Tetragonal La2RhIn4Pb2 from first principles

La2RhIn4Pb2 was modelled from La2RhAl4Ge2 (I4/mmm; itself a constructed crystal) by replacing Al by In, then replacing Ge by Pb.

r2SCAN: meta-GGA DFT (our DFT code), gave the structure
HSE06: hybrid DFT (our DFT code), relaxed for itself
PBEsol: plane-wave DFT (our DFT code), relaxed for itself
MACE-MPA-0: machine-learned potential, relaxed for itself

Computing times, on virtual CPUs of a shared AMD EPYC server
Method | k-points | One run
r2SCAN (our DFT code) | 8×8×8 | 1.8 min on 1 CPU
PBEsol (our DFT code) | 8×8×8 | 63 s on 1 CPU
rMS-RPBEl (VASP) | 8×8×8 | not given
r2SCAN+rVV10 (our DFT code) | 8×8×8 | 3.1 min on 4 CPUs
HSE06 (our DFT code) | 8×8×8 | 53 s on 16 CPUs
MACE-MPA-0 | n/a | under 1 s on 1 CPU
One run is the wall time to compute the 9-atom cell from scratch, at fixed geometry with those k-points, plus any analysis of its bands, orbitals and charges, which differs between methods.

HSE06 tends to make a metal's bands too wide and its moments too large, so a GGA is often nearer to measurement. The density of states is a broadened average over interpolated bands, and can be 20% or more from the value at the Fermi level itself.

data_La2RhIn4Pb2
_symmetry_space_group_name_H-M 'I4/mmm'
_symmetry_Int_Tables_number 139
_cell_length_a 4.714
_cell_length_b 4.714
_cell_length_c 21.882
_cell_angle_alpha 90
_cell_angle_beta 90
_cell_angle_gamma 90
loop_
_atom_site_label
_atom_site_fract_x
_atom_site_fract_y
_atom_site_fract_z
In1 0 0.5 0.0663
Pb1 0 0 0.3275
Rh1 0 0 0
La1 0 0 0.1755

Property | r2SCAN | HSE06 | PBEsol | MACE-MPA-0
Formation energy (eV/atom) | −0.640 | −0.659 | −0.530 | −0.510
Volume per atom (Å³) | 27.01 | 26.78 | 26.16 | 27.47
Bulk modulus (GPa) | 64 | n/a | 67 | 61
Density of states at E_F (states/eV per atom) | 0.39 | 0.31 | 0.44 | n/a
Shear modulus (GPa) | 32 | n/a | 31 | 29
Debye temperature from elasticity (K) | 214 | n/a | 208 | 204
Highest phonon at Γ (cm⁻¹) | n/a | n/a | 188 | 167

It has no band gap in r2SCAN. It has none in HSE06 either.

At 0 K, PBEsol finds no imaginary vibration at the zone centre.